Relaxed structures: I-42d CaGeN2(110) on R-3c Al2O3(11-23)

3 cells of CaGeN2(110) on 2 of Al2O3(11-23), with [1-11] along [01-1-1]; the film is strained by +2.4% and −2.8% in the plane and +0.9% along its normal. The learned potential PET-MAD placed the film on the substrate, for up to three pairs of terminations. DFT then relaxed up to 6 Å on each side of the interface, with the rest of the substrate held and the rest of the film rigid, and the same atoms of each slab alone.

The strained slab of I-42d CaGeN2(110) alone (30 Ca, 30 Ge and 60 N atoms), relaxed in r2SCAN+rVV10:
120
Lattice="5.1145 0 0 -0.7048 15.8492 0 0 0 32" pbc="T T F"
N 2.045 0.369 6.987
N 1.81 5.652 6.987
N 1.575 10.935 6.987
Ca 4.415 5.051 7.09
Ca 4.18 10.334 7.09
Ca 3.945 15.617 7.09
Ge 1.696 1.977 7.593
Ge 1.461 7.26 7.593
Ge 1.226 12.543 7.593
N 0.075 2.822 7.66
N -0.16 8.105 7.66
N -0.395 13.388 7.66
N 2.614 2.615 9.017
N 2.379 7.898 9.017
N 2.144 13.181 9.017
Ca 1.704 4.762 9.208
Ca 1.469 10.045 9.208
Ca 1.234 15.329 9.208
Ge 4.395 2.244 9.257
Ge 4.16 7.527 9.258
Ge 3.925 12.81 9.257
N 4.865 0.447 9.493
N 4.63 5.731 9.493
N 4.395 11.014 9.493
N 4.782 3.098 10.867
N 4.547 8.381 10.867
N 4.312 13.664 10.867
Ge 4.269 4.876 11.141
Ge 4.034 10.159 11.141
Ge 3.799 15.443 11.141
Ca 1.865 2.206 11.204
Ca 1.631 7.489 11.204
Ca 1.396 12.772 11.204
N 2.724 0.002 11.454
N 2.489 5.285 11.454
N 2.254 10.568 11.454
N 0.171 0.021 12.785
N -0.064 5.304 12.785
N -0.299 10.587 12.785
Ca 4.439 2.268 13.096
Ge 1.717 4.874 13.093
Ca 4.204 7.551 13.096
Ge 1.482 10.157 13.093
Ca 3.969 12.834 13.096
Ge 1.247 15.44 13.093
N 2.202 3.09 13.403
N 1.967 8.373 13.403
N 1.732 13.656 13.403
N 2.317 0.449 14.721
N 2.082 5.732 14.721
N 1.847 11.015 14.721
Ge 1.834 2.233 15.029
Ca 4.322 4.911 15.026
Ge 1.6 7.516 15.029
Ca 4.087 10.194 15.026
Ge 1.365 12.799 15.029
Ca 3.852 15.477 15.026
N 0.053 2.663 15.337
N -0.182 7.946 15.337
N -0.417 13.229 15.337
N 2.611 2.662 16.663
N 2.376 7.945 16.663
N 2.141 13.228 16.663
Ge 4.391 2.233 16.971
Ca 1.764 4.91 16.973
Ge 4.157 7.516 16.971
Ca 1.529 10.193 16.973
Ge 3.922 12.799 16.971
Ca 1.295 15.476 16.973
N 4.877 0.449 17.28
N 4.642 5.732 17.28
N 4.407 11.015 17.28
N 4.756 3.091 18.598
N 4.521 8.374 18.598
N 4.287 13.657 18.598
Ca 1.882 2.269 18.904
Ge 4.274 4.875 18.907
Ca 1.647 7.552 18.904
Ge 4.039 10.158 18.907
Ca 1.412 12.835 18.904
Ge 3.804 15.441 18.907
N 2.728 0.022 19.215
N 2.493 5.305 19.215
N 2.258 10.588 19.215
N 0.168 0.003 20.542
N -0.067 5.287 20.542
N -0.302 10.57 20.542
Ca 4.421 2.206 20.799
Ca 4.186 7.489 20.799
Ca 3.951 12.773 20.799
Ge 1.71 4.875 20.856
Ge 1.475 10.158 20.856
Ge 1.24 15.441 20.856
N 2.225 3.099 21.13
N 1.99 8.382 21.13
N 1.755 13.665 21.13
N 2.315 0.453 22.497
N 2.08 5.736 22.497
N 1.845 11.019 22.497
Ge 1.842 2.245 22.738
Ge 1.607 7.528 22.738
Ge 1.372 12.811 22.738
Ca 4.255 4.758 22.794
Ca 4.02 10.041 22.794
Ca 3.785 15.324 22.794
N 0.066 2.625 22.986
N -0.169 7.908 22.986
N -0.404 13.191 22.986
N 2.643 2.822 24.329
N 2.408 8.105 24.329
N 2.173 13.388 24.329
Ge 4.256 1.976 24.402
Ge 4.021 7.259 24.402
Ge 3.786 12.543 24.402
Ca 1.852 5.048 24.921
Ca 1.617 10.331 24.921
Ca 1.382 15.614 24.921
N 4.602 0.377 25.021
N 4.367 5.66 25.021
N 4.132 10.943 25.021
